Relaxed structures from a DFT study of Co(Me-amd)2 adsorbed on Co/Si-terminated CoSi(100) precovered with 6.4 Cl per nm²

They can include metastable forms and reference structures, such as a clean host or a free molecule. Learned potentials proposed many of the starting structures, and made any amorphous part.

A slab (C8Cl10Co65H18N4Si64), relaxed in rev-vdW-DF2 with the first 64 atoms held:
169
Lattice="12.4992 0 0 0 12.4992 0 0 0 27.5" pbc="T T F"
Co 0 2.219 6
Co 6.25 2.219 6
Co 3.125 5.344 6
Co 9.374 5.344 6
Co 0 8.469 6
Co 6.25 8.469 6
Co 3.125 11.594 6
Co 9.374 11.594 6
Si 0.983 0 6.055
Si 7.232 0 6.055
Si 4.107 3.125 6.055
Si 10.357 3.125 6.055
Si 0.983 6.25 6.055
Si 7.232 6.25 6.055
Si 4.107 9.374 6.055
Si 10.357 9.374 6.055
Si 4.687 0.58 6.874
Si 10.937 0.58 6.874
Co 2.468 1.562 6.929
Co 8.718 1.562 6.929
Si 1.562 3.704 6.874
Si 7.812 3.704 6.874
Co 5.593 4.687 6.929
Co 11.842 4.687 6.929
Si 4.687 6.829 6.874
Si 10.937 6.829 6.874
Co 2.468 7.812 6.929
Co 8.718 7.812 6.929
Si 1.562 9.954 6.874
Si 7.812 9.954 6.874
Co 5.593 10.937 6.929
Co 11.842 10.937 6.929
Co 4.687 2.468 8.21
Co 10.937 2.468 8.21
Co 1.562 5.593 8.21
Co 7.812 5.593 8.21
Co 4.687 8.718 8.21
Co 10.937 8.718 8.21
Co 1.562 11.842 8.21
Co 7.812 11.842 8.21
Si 0.58 1.562 8.264
Si 6.829 1.562 8.264
Si 3.704 4.687 8.264
Si 9.954 4.687 8.264
Si 0.58 7.812 8.264
Si 6.829 7.812 8.264
Si 3.704 10.937 8.264
Si 9.954 10.937 8.264
Co 5.344 0 9.138
Co 11.594 0 9.138
Si 3.125 0.983 9.084
Si 9.374 0.983 9.084
Co 2.219 3.125 9.138
Co 8.469 3.125 9.138
Si 0 4.107 9.084
Si 6.25 4.107 9.084
Co 5.344 6.25 9.138
Co 11.594 6.25 9.138
Si 3.125 7.232 9.084
Si 9.374 7.232 9.084
Co 2.219 9.374 9.138
Co 8.469 9.374 9.138
Si 0 10.357 9.084
Si 6.25 10.357 9.084
Co 0.018 2.22 10.43
Co 6.272 2.217 10.411
Co 3.151 5.344 10.422
Co 9.383 5.341 10.414
Co 0.021 8.495 10.432
Co 6.267 8.455 10.405
Co 3.114 11.597 10.429
Co 9.393 11.597 10.419
Si 0.974 0 10.54
Si 7.237 0.001 10.451
Si 4.127 3.105 10.469
Si 10.355 3.123 10.483
Si 7.238 6.232 10.48
Si 0.989 6.263 10.473
Si 4.117 9.36 10.473
Si 10.36 9.376 10.493
Si 4.708 0.548 11.311
Si 10.925 0.563 11.343
Co 8.735 1.522 11.334
Si 1.586 3.704 11.302
Si 7.831 3.652 11.324
Co 5.625 4.647 11.325
Co 11.842 4.686 11.314
Si 4.718 6.793 11.328
Si 10.926 6.801 11.322
Co 2.499 7.801 11.322
Co 8.722 7.764 11.329
Si 7.81 9.906 11.297
Si 1.593 9.955 11.318
Co 5.587 10.919 11.286
Co 2.481 1.563 11.384
Co 11.846 10.938 11.437
Co 7.798 11.824 12.511
Co 4.759 2.452 12.579
Co 10.951 2.488 12.569
Co 7.818 5.539 12.571
Co 1.602 5.603 12.563
Co 4.741 8.706 12.584
Co 10.932 8.675 12.575
Si 3.767 4.595 12.7
Co 1.568 11.82 12.723
Si 6.851 1.521 12.819
Si 0.598 1.608 12.778
Si 6.841 7.729 12.796
Si 0.579 7.763 12.779
Si 3.743 10.86 12.751
Si 9.913 10.938 12.782
Si 9.951 4.716 12.851
Co 8.557 2.987 13.443
Si 0.065 4.071 13.423
Co 8.482 9.264 13.395
Co 11.533 0.046 13.546
Si 3.264 1.007 13.52
Co 5.392 6.079 13.511
Co 11.618 6.139 13.505
Si 3.16 7.192 13.509
Co 2.237 9.241 13.466
Si 0.075 10.13 13.518
Si 6.328 10.267 13.499
Co 5.338 12.349 13.499
Co 2.207 3.137 13.598
Si 9.302 0.794 13.721
Si 6.384 3.974 13.671
Si 9.419 7.137 13.707
Co 3.462 5.357 14.809
Cl 2.091 12.41 14.971
Cl 11.857 1.441 15.236
N 2.535 3.576 15.45
Cl 9.406 3.652 15.375
N 5.242 6.032 15.442
Cl 7.414 9.759 15.372
Cl 11.759 10.626 15.416
N 6.142 3.881 15.527
H 4.909 8.109 15.48
H 6.836 1.909 15.606
Cl 11.928 6.707 15.577
Cl 2.483 9.357 15.639
Cl 8.833 0.262 15.725
H 4.133 2.21 15.695
Cl 8.724 6.812 15.709
Cl 5.255 12.235 15.683
C 5.726 4.965 16.166
C 5.213 7.319 16.172
C 3.33 2.657 16.287
C 6.599 2.722 16.296
C 1.771 4.369 16.365
N 2.272 5.553 16.407
H 6.216 7.552 16.552
H 2.698 1.841 16.673
H 12.192 4.144 16.751
H 7.513 2.958 16.855
H 1.753 7.516 16.918
H 5.819 2.358 16.977
H 4.487 7.309 16.996
H 0.67 2.709 17.151
H 3.761 3.193 17.152
C 0.655 3.804 17.173
C 1.892 6.542 17.399
C 5.83 5.073 17.656
H 6.733 5.657 17.902
H 0.972 6.264 17.929
H 5.921 4.096 18.135
H 4.968 5.604 18.078
H 2.714 6.637 18.13
H 0.7 4.151 18.215

A slab (C8Cl10Co65H18N4Si64, net moment 0.6 μB), relaxed in rev-vdW-DF2 with the first 64 atoms held:
169
Lattice="12.4992 0 0 0 12.4992 0 0 0 27.5" pbc="T T F"
Co 0 2.219 6
Co 6.25 2.219 6
Co 3.125 5.344 6
Co 9.374 5.344 6
Co 0 8.469 6
Co 6.25 8.469 6
Co 3.125 11.594 6
Co 9.374 11.594 6
Si 0.983 0 6.055
Si 7.232 0 6.055
Si 4.107 3.125 6.055
Si 10.357 3.125 6.055
Si 0.983 6.25 6.055
Si 7.232 6.25 6.055
Si 4.107 9.374 6.055
Si 10.357 9.374 6.055
Si 4.687 0.58 6.874
Si 10.937 0.58 6.874
Co 2.468 1.562 6.929
Co 8.718 1.562 6.929
Si 1.562 3.704 6.874
Si 7.812 3.704 6.874
Co 5.593 4.687 6.929
Co 11.842 4.687 6.929
Si 4.687 6.829 6.874
Si 10.937 6.829 6.874
Co 2.468 7.812 6.929
Co 8.718 7.812 6.929
Si 1.562 9.954 6.874
Si 7.812 9.954 6.874
Co 5.593 10.937 6.929
Co 11.842 10.937 6.929
Co 4.687 2.468 8.21
Co 10.937 2.468 8.21
Co 1.562 5.593 8.21
Co 7.812 5.593 8.21
Co 4.687 8.718 8.21
Co 10.937 8.718 8.21
Co 1.562 11.842 8.21
Co 7.812 11.842 8.21
Si 0.58 1.562 8.264
Si 6.829 1.562 8.264
Si 3.704 4.687 8.264
Si 9.954 4.687 8.264
Si 0.58 7.812 8.264
Si 6.829 7.812 8.264
Si 3.704 10.937 8.264
Si 9.954 10.937 8.264
Co 5.344 0 9.138
Co 11.594 0 9.138
Si 3.125 0.983 9.084
Si 9.374 0.983 9.084
Co 2.219 3.125 9.138
Co 8.469 3.125 9.138
Si 0 4.107 9.084
Si 6.25 4.107 9.084
Co 5.344 6.25 9.138
Co 11.594 6.25 9.138
Si 3.125 7.232 9.084
Si 9.374 7.232 9.084
Co 2.219 9.374 9.138
Co 8.469 9.374 9.138
Si 0 10.357 9.084
Si 6.25 10.357 9.084
Co 0.017 2.231 10.421
Co 6.265 2.215 10.411
Co 3.126 5.348 10.41
Co 9.408 5.369 10.417
Co 0.023 8.468 10.416
Co 6.262 8.471 10.417
Co 3.132 11.588 10.436
Co 9.386 11.587 10.419
Si 4.104 3.098 10.482
Si 10.375 3.127 10.486
Si 0.984 6.244 10.488
Si 7.237 6.256 10.47
Si 4.105 9.365 10.498
Si 10.363 9.364 10.484
Si 1.001 12.492 10.509
Si 7.219 12.493 10.484
Si 10.979 0.586 11.275
Co 2.487 1.547 11.32
Co 8.735 1.559 11.283
Si 1.569 3.681 11.326
Si 7.834 3.663 11.308
Co 5.618 4.623 11.307
Co 11.843 4.68 11.35
Si 4.688 6.793 11.304
Si 10.994 6.81 11.317
Co 2.473 7.775 11.344
Si 1.599 9.912 11.329
Si 7.808 9.929 11.333
Co 5.622 10.891 11.339
Co 11.874 10.889 11.326
Si 4.645 0.529 11.382
Co 8.717 7.822 11.409
Co 7.844 5.568 12.52
Co 4.792 2.471 12.578
Co 11.018 2.52 12.626
Co 1.56 5.588 12.584
Co 4.678 8.679 12.582
Co 10.978 8.699 12.593
Co 1.561 11.791 12.64
Co 7.817 11.821 12.563
Si 3.694 4.728 12.714
Si 9.934 4.674 12.744
Si 9.957 10.874 12.74
Si 6.893 1.511 12.824
Si 0.619 1.572 12.759
Si 0.597 7.735 12.827
Si 6.789 7.818 12.755
Si 3.751 10.883 12.789
Si 9.478 0.844 13.308
Co 2.295 3.101 13.432
Co 5.391 6.137 13.369
Co 11.556 12.434 13.363
Si 6.392 3.991 13.504
Si 9.503 7.093 13.485
Co 2.221 9.227 13.502
Si 0.075 10.23 13.502
Co 5.425 12.379 13.456
Co 8.51 2.958 13.579
Co 11.592 6.114 13.58
Co 8.461 9.365 13.593
Si 0.118 4.016 13.696
Si 3.242 7.098 13.722
Si 6.22 10.214 13.731
Si 3.779 1.452 14.267
Cl 2.212 0.074 14.84
Co 10.355 3.976 14.805
Cl 8.471 7.591 15.319
Cl 8.747 10.724 15.347
Cl 5.825 5.016 15.411
Cl 11.93 11.212 15.392
N 8.937 2.756 15.498
N 11.991 6.283 15.5
H 9.873 0.851 15.574
N 12.241 3.987 15.577
H 11.28 8.247 15.593
Cl 2.345 9.593 15.638
Cl 5.291 0.541 15.693
H 12.286 1.9 15.729
Cl 3.064 3.042 15.672
Cl 2.855 6.448 15.735
Cl 5.664 9.646 15.702
H 0.512 8.073 15.988
H 8.171 0.843 16.103
C 9.106 1.423 16.12
C 12.016 7.615 16.103
C 12.344 5.238 16.2
C 12.393 2.77 16.393
C 8.58 3.674 16.506
N 9.346 4.714 16.459
H 0.875 2.707 16.878
H 9.461 1.507 17.161
H 6.842 2.615 17.181
H 11.602 2.724 17.159
H 11.765 7.599 17.173
H 9.973 6.515 17.334
C 9.295 5.685 17.544
C 7.566 3.35 17.555
C 0.343 5.272 17.611
H 1.274 4.69 17.678
H 8.282 6.096 17.672
H 7.03 4.254 17.868
H 0.561 6.289 17.945
H 12.114 4.811 18.298
H 8.059 2.927 18.448
H 9.595 5.207 18.493

A slab (C8Cl10Co65H18N4Si64), relaxed in rev-vdW-DF2 with the first 64 atoms held:
169
Lattice="12.4992 0 0 0 12.4992 0 0 0 27.5" pbc="T T F"
Co 0 2.219 6
Co 6.25 2.219 6
Co 3.125 5.344 6
Co 9.374 5.344 6
Co 0 8.469 6
Co 6.25 8.469 6
Co 3.125 11.594 6
Co 9.374 11.594 6
Si 0.983 0 6.055
Si 7.232 0 6.055
Si 4.107 3.125 6.055
Si 10.357 3.125 6.055
Si 0.983 6.25 6.055
Si 7.232 6.25 6.055
Si 4.107 9.374 6.055
Si 10.357 9.374 6.055
Si 4.687 0.58 6.874
Si 10.937 0.58 6.874
Co 2.468 1.562 6.929
Co 8.718 1.562 6.929
Si 1.562 3.704 6.874
Si 7.812 3.704 6.874
Co 5.593 4.687 6.929
Co 11.842 4.687 6.929
Si 4.687 6.829 6.874
Si 10.937 6.829 6.874
Co 2.468 7.812 6.929
Co 8.718 7.812 6.929
Si 1.562 9.954 6.874
Si 7.812 9.954 6.874
Co 5.593 10.937 6.929
Co 11.842 10.937 6.929
Co 4.687 2.468 8.21
Co 10.937 2.468 8.21
Co 1.562 5.593 8.21
Co 7.812 5.593 8.21
Co 4.687 8.718 8.21
Co 10.937 8.718 8.21
Co 1.562 11.842 8.21
Co 7.812 11.842 8.21
Si 0.58 1.562 8.264
Si 6.829 1.562 8.264
Si 3.704 4.687 8.264
Si 9.954 4.687 8.264
Si 0.58 7.812 8.264
Si 6.829 7.812 8.264
Si 3.704 10.937 8.264
Si 9.954 10.937 8.264
Co 5.344 0 9.138
Co 11.594 0 9.138
Si 3.125 0.983 9.084
Si 9.374 0.983 9.084
Co 2.219 3.125 9.138
Co 8.469 3.125 9.138
Si 0 4.107 9.084
Si 6.25 4.107 9.084
Co 5.344 6.25 9.138
Co 11.594 6.25 9.138
Si 3.125 7.232 9.084
Si 9.374 7.232 9.084
Co 2.219 9.374 9.138
Co 8.469 9.374 9.138
Si 0 10.357 9.084
Si 6.25 10.357 9.084
Co 0.004 2.221 10.435
Co 6.278 2.216 10.418
Co 3.142 5.344 10.413
Co 9.387 5.348 10.433
Co 6.266 8.454 10.428
Co 12.487 8.458 10.428
Co 3.14 11.591 10.401
Co 9.403 11.604 10.431
Si 0.99 0.005 10.462
Si 7.247 0.011 10.474
Si 4.122 3.129 10.454
Si 10.353 3.105 10.522
Si 0.988 6.244 10.469
Si 7.236 6.254 10.487
Si 4.117 9.37 10.452
Si 10.348 9.359 10.529
Si 4.707 0.553 11.28
Si 10.995 0.564 11.306
Co 2.473 1.587 11.298
Si 1.58 3.69 11.313
Si 7.801 3.682 11.328
Co 11.87 4.642 11.349
Co 5.585 4.668 11.347
Si 4.706 6.803 11.311
Si 10.969 6.82 11.303
Co 2.474 7.817 11.292
Si 1.563 9.929 11.297
Si 7.802 9.932 11.322
Co 5.6 10.903 11.305
Co 8.728 1.575 11.442
Co 8.707 7.829 11.436
Co 11.867 10.884 11.355
Co 4.698 2.454 12.538
Co 7.804 11.822 12.545
Co 1.609 11.855 12.541
Co 1.613 5.599 12.572
Co 7.778 5.566 12.58
Co 4.702 8.731 12.566
Co 10.988 2.437 12.701
Si 9.931 4.65 12.719
Co 10.943 8.679 12.719
Si 3.691 10.896 12.72
Si 0.67 1.516 12.809
Si 6.79 1.548 12.781
Si 3.707 4.616 12.774
Si 0.62 7.749 12.774
Si 6.77 7.766 12.787
Si 9.94 10.885 12.765
Si 3.193 0.899 13.389
Co 11.59 6.12 13.443
Si 3.16 7.18 13.393
Co 5.285 12.43 13.431
Co 11.654 12.369 13.429
Si 9.517 0.734 13.458
Si 0.153 4.095 13.53
Co 5.275 6.13 13.549
Si 9.457 7.014 13.472
Co 2.229 9.27 13.494
Si 6.223 10.296 13.528
Co 2.256 3.046 13.635
Co 8.408 3.154 13.642
Si 6.226 3.994 13.607
Si 0.174 10.349 13.566
Co 8.329 9.414 13.665
Cl 11.476 2.997 14.986
Cl 11.512 9.245 14.993
Co 3.802 4.618 15.245
Cl 8.75 1.365 15.334
Cl 8.593 7.657 15.334
H 5.656 1.7 15.427
N 5.62 3.798 15.397
Cl 8.656 10.704 15.434
Cl 5.447 11.281 15.448
Cl 8.567 4.442 15.461
N 5.228 6.058 15.478
N 2.475 3.169 15.623
Cl 11.548 6.165 15.644
Cl 2.341 9.753 15.642
Cl 11.965 12.428 15.636
H 4.454 8.013 15.695
H 3.468 1.312 15.861
C 5.816 2.536 16.12
N 2.252 5.297 16.146
H 1.734 1.272 16.246
C 5.56 4.939 16.19
C 5.109 7.316 16.231
C 2.652 1.879 16.326
H 2.011 7.38 16.304
H 6.109 7.774 16.302
C 1.787 4.116 16.418
H 6.843 2.488 16.502
C 1.951 6.478 16.926
H 5.11 2.455 16.955
H 4.715 7.165 17.244
H 2.897 2.027 17.393
H 0.44 2.747 17.39
H 0.944 6.426 17.358
C 0.838 3.76 17.514
H 0.002 4.472 17.518
C 5.96 4.982 17.633
H 2.684 6.574 17.746
H 6.711 5.775 17.771
H 6.409 4.037 17.952
H 5.107 5.206 18.29
H 1.347 3.823 18.491

A slab (C8Cl10Co65H18N4Si64, net moment 0.9 μB), relaxed in rev-vdW-DF2 with the first 64 atoms held:
169
Lattice="12.4992 0 0 0 12.4992 0 0 0 27.5" pbc="T T F"
Co 0 2.219 6
Co 6.25 2.219 6
Co 3.125 5.344 6
Co 9.374 5.344 6
Co 0 8.469 6
Co 6.25 8.469 6
Co 3.125 11.594 6
Co 9.374 11.594 6
Si 0.983 0 6.055
Si 7.232 0 6.055
Si 4.107 3.125 6.055
Si 10.357 3.125 6.055
Si 0.983 6.25 6.055
Si 7.232 6.25 6.055
Si 4.107 9.374 6.055
Si 10.357 9.374 6.055
Si 4.687 0.58 6.874
Si 10.937 0.58 6.874
Co 2.468 1.562 6.929
Co 8.718 1.562 6.929
Si 1.562 3.704 6.874
Si 7.812 3.704 6.874
Co 5.593 4.687 6.929
Co 11.842 4.687 6.929
Si 4.687 6.829 6.874
Si 10.937 6.829 6.874
Co 2.468 7.812 6.929
Co 8.718 7.812 6.929
Si 1.562 9.954 6.874
Si 7.812 9.954 6.874
Co 5.593 10.937 6.929
Co 11.842 10.937 6.929
Co 4.687 2.468 8.21
Co 10.937 2.468 8.21
Co 1.562 5.593 8.21
Co 7.812 5.593 8.21
Co 4.687 8.718 8.21
Co 10.937 8.718 8.21
Co 1.562 11.842 8.21
Co 7.812 11.842 8.21
Si 0.58 1.562 8.264
Si 6.829 1.562 8.264
Si 3.704 4.687 8.264
Si 9.954 4.687 8.264
Si 0.58 7.812 8.264
Si 6.829 7.812 8.264
Si 3.704 10.937 8.264
Si 9.954 10.937 8.264
Co 5.344 0 9.138
Co 11.594 0 9.138
Si 3.125 0.983 9.084
Si 9.374 0.983 9.084
Co 2.219 3.125 9.138
Co 8.469 3.125 9.138
Si 0 4.107 9.084
Si 6.25 4.107 9.084
Co 5.344 6.25 9.138
Co 11.594 6.25 9.138
Si 3.125 7.232 9.084
Si 9.374 7.232 9.084
Co 2.219 9.374 9.138
Co 8.469 9.374 9.138
Si 0 10.357 9.084
Si 6.25 10.357 9.084
Co 0.018 2.22 10.431
Co 6.272 2.217 10.412
Co 3.152 5.343 10.422
Co 9.383 5.342 10.413
Co 0.021 8.496 10.431
Co 6.267 8.456 10.404
Co 3.114 11.597 10.429
Co 9.393 11.597 10.419
Si 0.974 0 10.541
Si 7.237 0.001 10.452
Si 4.128 3.104 10.469
Si 10.354 3.123 10.483
Si 7.238 6.232 10.48
Si 0.989 6.263 10.472
Si 4.118 9.359 10.474
Si 10.36 9.376 10.493
Si 4.707 0.549 11.312
Si 10.926 0.563 11.343
Co 8.735 1.522 11.334
Si 1.584 3.703 11.302
Si 7.831 3.652 11.324
Co 5.625 4.648 11.325
Co 11.841 4.685 11.314
Si 4.719 6.793 11.328
Si 10.926 6.8 11.322
Co 2.5 7.801 11.321
Co 8.723 7.763 11.329
Si 7.81 9.906 11.297
Si 1.594 9.955 11.318
Co 5.587 10.918 11.286
Co 2.481 1.563 11.385
Co 11.847 10.938 11.437
Co 7.798 11.824 12.511
Co 4.76 2.454 12.58
Co 10.951 2.488 12.57
Co 7.82 5.54 12.571
Co 1.602 5.605 12.56
Co 4.743 8.705 12.585
Co 10.932 8.675 12.574
Si 3.764 4.596 12.693
Co 1.568 11.819 12.724
Si 6.851 1.522 12.818
Si 0.599 1.609 12.782
Si 6.842 7.73 12.796
Si 0.579 7.763 12.778
Si 3.743 10.859 12.752
Si 9.914 10.939 12.782
Si 9.952 4.716 12.851
Co 8.558 2.988 13.442
Si 0.067 4.072 13.424
Co 8.484 9.265 13.395
Co 11.533 0.045 13.546
Si 3.264 1.01 13.522
Co 5.388 6.084 13.514
Co 11.62 6.139 13.504
Si 3.162 7.188 13.506
Co 2.238 9.238 13.465
Si 0.075 10.13 13.518
Si 6.329 10.268 13.5
Co 5.338 12.348 13.498
Co 2.208 3.138 13.6
Si 9.302 0.794 13.721
Si 6.381 3.977 13.672
Si 9.42 7.137 13.708
Co 3.465 5.345 14.809
Cl 2.091 12.406 14.97
Cl 11.858 1.44 15.235
Cl 9.411 3.654 15.372
Cl 7.415 9.758 15.371
Cl 11.759 10.624 15.417
N 2.538 3.576 15.457
N 6.148 3.881 15.528
N 5.263 6.035 15.452
H 4.901 8.107 15.495
H 6.815 1.899 15.6
Cl 11.93 6.706 15.576
Cl 2.479 9.348 15.639
Cl 8.833 0.263 15.724
H 4.136 2.209 15.699
Cl 8.726 6.813 15.71
Cl 5.253 12.23 15.683
C 5.751 4.973 16.17
C 5.213 7.319 16.184
C 3.333 2.655 16.292
C 6.6 2.717 16.291
C 1.772 4.366 16.373
N 2.268 5.552 16.418
H 6.211 7.566 16.569
H 2.703 1.838 16.679
H 7.527 2.94 16.836
H 12.195 4.141 16.771
H 1.749 7.512 16.937
H 5.826 2.366 16.985
H 4.486 7.295 17.007
H 0.672 2.7 17.151
H 3.767 3.191 17.157
C 0.66 3.795 17.183
C 1.881 6.535 17.414
C 5.873 5.083 17.659
H 6.763 5.692 17.893
H 0.956 6.258 17.935
H 5.996 4.109 18.137
H 5.003 5.592 18.092
H 0.712 4.132 18.228
H 2.697 6.623 18.152

A slab (C8Cl10Co65H18N4Si64, net moment 1.8 μB), relaxed in rev-vdW-DF2 with the first 64 atoms held:
169
Lattice="12.4992 0 0 0 12.4992 0 0 0 27.5" pbc="T T F"
Co 0 2.219 6
Co 6.25 2.219 6
Co 3.125 5.344 6
Co 9.374 5.344 6
Co 0 8.469 6
Co 6.25 8.469 6
Co 3.125 11.594 6
Co 9.374 11.594 6
Si 0.983 0 6.055
Si 7.232 0 6.055
Si 4.107 3.125 6.055
Si 10.357 3.125 6.055
Si 0.983 6.25 6.055
Si 7.232 6.25 6.055
Si 4.107 9.374 6.055
Si 10.357 9.374 6.055
Si 4.687 0.58 6.874
Si 10.937 0.58 6.874
Co 2.468 1.562 6.929
Co 8.718 1.562 6.929
Si 1.562 3.704 6.874
Si 7.812 3.704 6.874
Co 5.593 4.687 6.929
Co 11.842 4.687 6.929
Si 4.687 6.829 6.874
Si 10.937 6.829 6.874
Co 2.468 7.812 6.929
Co 8.718 7.812 6.929
Si 1.562 9.954 6.874
Si 7.812 9.954 6.874
Co 5.593 10.937 6.929
Co 11.842 10.937 6.929
Co 4.687 2.468 8.21
Co 10.937 2.468 8.21
Co 1.562 5.593 8.21
Co 7.812 5.593 8.21
Co 4.687 8.718 8.21
Co 10.937 8.718 8.21
Co 1.562 11.842 8.21
Co 7.812 11.842 8.21
Si 0.58 1.562 8.264
Si 6.829 1.562 8.264
Si 3.704 4.687 8.264
Si 9.954 4.687 8.264
Si 0.58 7.812 8.264
Si 6.829 7.812 8.264
Si 3.704 10.937 8.264
Si 9.954 10.937 8.264
Co 5.344 0 9.138
Co 11.594 0 9.138
Si 3.125 0.983 9.084
Si 9.374 0.983 9.084
Co 2.219 3.125 9.138
Co 8.469 3.125 9.138
Si 0 4.107 9.084
Si 6.25 4.107 9.084
Co 5.344 6.25 9.138
Co 11.594 6.25 9.138
Si 3.125 7.232 9.084
Si 9.374 7.232 9.084
Co 2.219 9.374 9.138
Co 8.469 9.374 9.138
Si 0 10.357 9.084
Si 6.25 10.357 9.084
Co 0.022 2.213 10.411
Co 6.272 2.215 10.412
Co 3.144 5.358 10.411
Co 9.391 5.359 10.412
Co 0.011 8.475 10.427
Co 6.262 8.477 10.428
Co 3.145 11.588 10.419
Co 9.394 11.588 10.419
Si 4.115 3.121 10.467
Si 10.363 3.12 10.466
Si 0.983 6.253 10.482
Si 7.234 6.255 10.486
Si 4.112 9.358 10.519
Si 10.36 9.356 10.518
Si 0.992 12.482 10.472
Si 7.241 12.483 10.471
Si 10.954 0.549 11.317
Si 4.705 0.551 11.318
Co 2.49 1.517 11.316
Co 8.738 1.519 11.316
Si 1.586 3.675 11.298
Si 7.835 3.68 11.299
Co 5.602 4.647 11.324
Co 11.85 4.644 11.324
Si 4.7 6.813 11.344
Si 10.945 6.811 11.347
Si 1.574 9.928 11.325
Si 7.823 9.926 11.33
Co 5.596 10.929 11.342
Co 11.845 10.927 11.338
Co 2.499 7.783 11.351
Co 8.746 7.787 11.351
Co 4.712 2.472 12.547
Co 10.96 2.469 12.545
Co 1.583 5.588 12.548
Co 7.834 5.595 12.558
Co 1.61 11.856 12.571
Co 7.858 11.855 12.569
Si 0.561 1.523 12.75
Si 6.814 1.53 12.747
Co 4.736 8.74 12.668
Co 10.981 8.737 12.666
Si 3.677 4.679 12.767
Si 9.925 4.686 12.768
Si 0.59 7.75 12.791
Si 6.844 7.751 12.801
Si 9.971 10.897 12.848
Si 3.726 10.902 12.855
Co 2.216 3.026 13.413
Co 8.464 3.034 13.414
Co 5.356 6.148 13.431
Co 11.61 6.146 13.428
Co 2.238 9.273 13.44
Si 3.235 0.905 13.53
Si 9.482 0.903 13.527
Si 0.132 3.995 13.515
Si 6.38 4.005 13.522
Co 8.486 9.271 13.453
Si 0.096 10.298 13.535
Si 6.347 10.303 13.548
Co 5.369 12.395 13.545
Co 11.613 12.385 13.542
Si 3.246 7.149 13.702
Si 9.503 7.153 13.736
Cl 2.521 1.828 15.427
Cl 8.778 1.835 15.413
Cl 5.63 4.814 15.439
Cl 11.875 4.779 15.428
Cl 1.207 9.716 15.45
Cl 7.453 9.755 15.462
Cl 5.585 0.249 15.675
Cl 11.772 0.187 15.689
Cl 2.66 6.686 15.719
Cl 9.018 6.732 15.787
H 5.426 7.679 16.688
H 4.242 10.177 16.67
H 11.033 8.864 16.939
H 12.234 6.67 17.356
H 11.111 10.571 17.454
H 1.308 11.681 17.49
C 5.526 7.549 17.779
C 11.151 9.533 17.807
C 4.413 10.326 17.752
H 5.501 10.407 17.909
H 3.201 5.332 18.024
H 5.755 6.495 17.973
H 3.958 11.282 18.037
H 6.373 8.175 18.096
C 12.158 6.797 18.45
C 4.274 7.984 18.454
C 12.428 9.227 18.515
N 3.846 9.257 18.546
H 10.296 9.338 18.475
C 0.966 11.488 18.521
H 12.474 11.952 18.636
H 11.089 6.816 18.717
N 0.918 10.076 18.822
H 0.117 5.923 18.93
N 0.328 7.998 18.904
Co 2.106 8.632 18.898
C 3.358 5.763 19.029
N 3.338 7.207 19.015
H 1.661 11.975 19.218
H 4.317 5.386 19.419
H 2.56 5.403 19.69
